Relaxed structures from a DFT study of these cases:
- In in place of one Cu atom in the top plane of the Cu(111) surface
- In in place of one Cu atom 2.1 Å below the Cu(111) surface
- In in place of one Cu atom 4.1 Å below the Cu(111) surface

They can include metastable forms, forms that only their symmetry keeps from distorting, and reference structures, such as a clean host or a free molecule. Many lattices were held, and may come from another functional. Learned potentials proposed many of the starting structures, and made any amorphous part.

A slab (53 Cu and 1 In atoms), relaxed in rev-vdW-DF2 with the first 18 atoms held:
54
Lattice="7.6515 0 0 -3.8258 6.6264 0 0 0 23.9" pbc="T T F"
Cu 0 0 5.5
Cu 2.55 0 5.5
Cu 5.101 0 5.5
Cu -1.275 2.209 5.5
Cu 1.275 2.209 5.5
Cu 3.826 2.209 5.5
Cu -2.55 4.418 5.5
Cu 0 4.418 5.5
Cu 2.55 4.418 5.5
Cu 0 1.472 7.583
Cu 2.551 1.472 7.583
Cu 5.101 1.472 7.583
Cu -1.275 3.681 7.583
Cu 1.275 3.681 7.583
Cu 3.826 3.681 7.583
Cu -2.551 5.89 7.583
Cu 0 5.89 7.583
Cu 2.55 5.89 7.583
Cu 1.276 0.736 9.663
Cu 3.825 0.738 9.665
Cu 6.376 0.738 9.665
Cu -0.001 2.944 9.665
Cu 2.551 2.943 9.665
Cu 5.101 2.945 9.663
Cu -1.277 5.153 9.665
Cu 1.274 5.153 9.67
Cu 3.827 5.153 9.666
Cu 0 -0.001 11.743
Cu 5.1 0 11.742
Cu 1.275 2.209 11.742
Cu 3.826 2.209 11.743
Cu 6.374 2.21 11.743
Cu -0.001 4.417 11.742
Cu 2.55 4.416 11.742
Cu 5.101 4.415 11.743
Cu -1.275 6.626 11.742
Cu -0.002 1.473 13.822
Cu 2.551 1.472 13.821
Cu 5.099 1.466 13.829
Cu -1.271 3.683 13.829
Cu 1.274 3.693 13.841
Cu 3.819 3.682 13.829
Cu -2.551 5.888 13.821
Cu 0.01 5.883 13.841
Cu 2.54 5.884 13.839
Cu 1.272 0.734 15.882
Cu 3.806 0.76 15.894
Cu 6.388 0.76 15.893
Cu -0.019 2.916 15.894
Cu 2.562 2.915 15.894
Cu 5.097 2.942 15.889
Cu -1.31 5.151 15.894
Cu 3.853 5.151 15.893
In 1.273 5.151 16.589

A slab (53 Cu and 1 In atoms), relaxed in rev-vdW-DF2 with the first 18 atoms held:
54
Lattice="7.6515 0 0 -3.8258 6.6264 0 0 0 23.9" pbc="T T F"
Cu 0 0 5.5
Cu 2.55 0 5.5
Cu 5.101 0 5.5
Cu -1.275 2.209 5.5
Cu 1.275 2.209 5.5
Cu 3.826 2.209 5.5
Cu -2.55 4.418 5.5
Cu 0 4.418 5.5
Cu 2.55 4.418 5.5
Cu 0 1.472 7.583
Cu 2.551 1.472 7.583
Cu 5.101 1.472 7.583
Cu -1.275 3.681 7.583
Cu 1.275 3.681 7.583
Cu 3.826 3.681 7.583
Cu -2.551 5.89 7.583
Cu 0 5.89 7.583
Cu 2.55 5.89 7.583
Cu 1.271 0.741 9.661
Cu 3.826 0.742 9.668
Cu 6.381 0.741 9.661
Cu 0 2.941 9.661
Cu 2.553 2.947 9.681
Cu 5.099 2.947 9.681
Cu -1.279 5.152 9.667
Cu 1.28 5.152 9.667
Cu 3.826 5.153 9.681
Cu 2.522 0.018 11.712
Cu 5.131 0.018 11.712
Cu 0 4.388 11.712
Cu 0.001 0.006 11.754
Cu -1.273 2.211 11.755
Cu 1.274 2.211 11.755
Cu 3.826 2.214 11.772
Cu 2.554 4.417 11.772
Cu 5.098 4.417 11.772
Cu 0.001 1.479 13.872
Cu 2.526 1.526 13.886
Cu 5.128 1.526 13.886
Cu -1.306 3.64 13.886
Cu 1.308 3.64 13.886
Cu 3.827 3.684 13.893
Cu -2.606 5.891 13.886
In 0.002 5.894 13.933
Cu 2.609 5.891 13.886
Cu 1.278 0.742 15.96
Cu 6.376 0.742 15.96
Cu 0.001 2.955 15.96
Cu 2.555 2.953 15.985
Cu 5.099 2.953 15.985
Cu 3.827 5.155 15.985
Cu 3.827 0.781 16.118
Cu -1.308 5.142 16.119
Cu 1.311 5.142 16.119

A slab (53 Cu and 1 In atoms), relaxed in rev-vdW-DF2 with the first 18 atoms held:
54
Lattice="7.6515 0 0 -3.8258 6.6264 0 0 0 23.9" pbc="T T F"
Cu 0 0 5.5
Cu 2.55 0 5.5
Cu 5.101 0 5.5
Cu -1.275 2.209 5.5
Cu 1.275 2.209 5.5
Cu 3.826 2.209 5.5
Cu -2.55 4.418 5.5
Cu 0 4.418 5.5
Cu 2.55 4.418 5.5
Cu 0 1.472 7.583
Cu 2.551 1.472 7.583
Cu 5.101 1.472 7.583
Cu -1.275 3.681 7.583
Cu 1.275 3.681 7.583
Cu 3.826 3.681 7.583
Cu -2.551 5.89 7.583
Cu 0 5.89 7.583
Cu 2.55 5.89 7.583
Cu 0 2.909 9.634
Cu -1.307 5.172 9.633
Cu 1.306 5.171 9.634
Cu 1.275 0.736 9.678
Cu 3.825 0.742 9.691
Cu 6.376 0.736 9.678
Cu 2.555 2.942 9.691
Cu 5.096 2.942 9.691
Cu 3.825 5.154 9.678
Cu 5.128 0.05 11.799
Cu 7.651 0 11.783
Cu 2.522 0.05 11.798
Cu 1.305 2.159 11.799
Cu 3.825 2.208 11.807
Cu 6.345 2.159 11.799
In -0.002 4.417 11.814
Cu 2.607 4.415 11.799
Cu 5.042 4.415 11.799
Cu 0 1.47 13.904
Cu 2.555 1.475 13.928
Cu 5.095 1.475 13.928
Cu 3.825 3.674 13.928
Cu -2.552 5.89 13.904
Cu 2.552 5.89 13.904
Cu -1.312 3.66 13.99
Cu 1.311 3.66 13.989
Cu 0 5.931 13.989
Cu 1.275 0.736 15.968
Cu 3.825 0.745 16.02
Cu 6.376 0.736 15.968
Cu 0 2.937 16.007
Cu 2.558 2.94 16.02
Cu 5.093 2.94 16.02
Cu -1.282 5.157 16.007
Cu 1.281 5.157 16.007
Cu 3.825 5.154 15.968
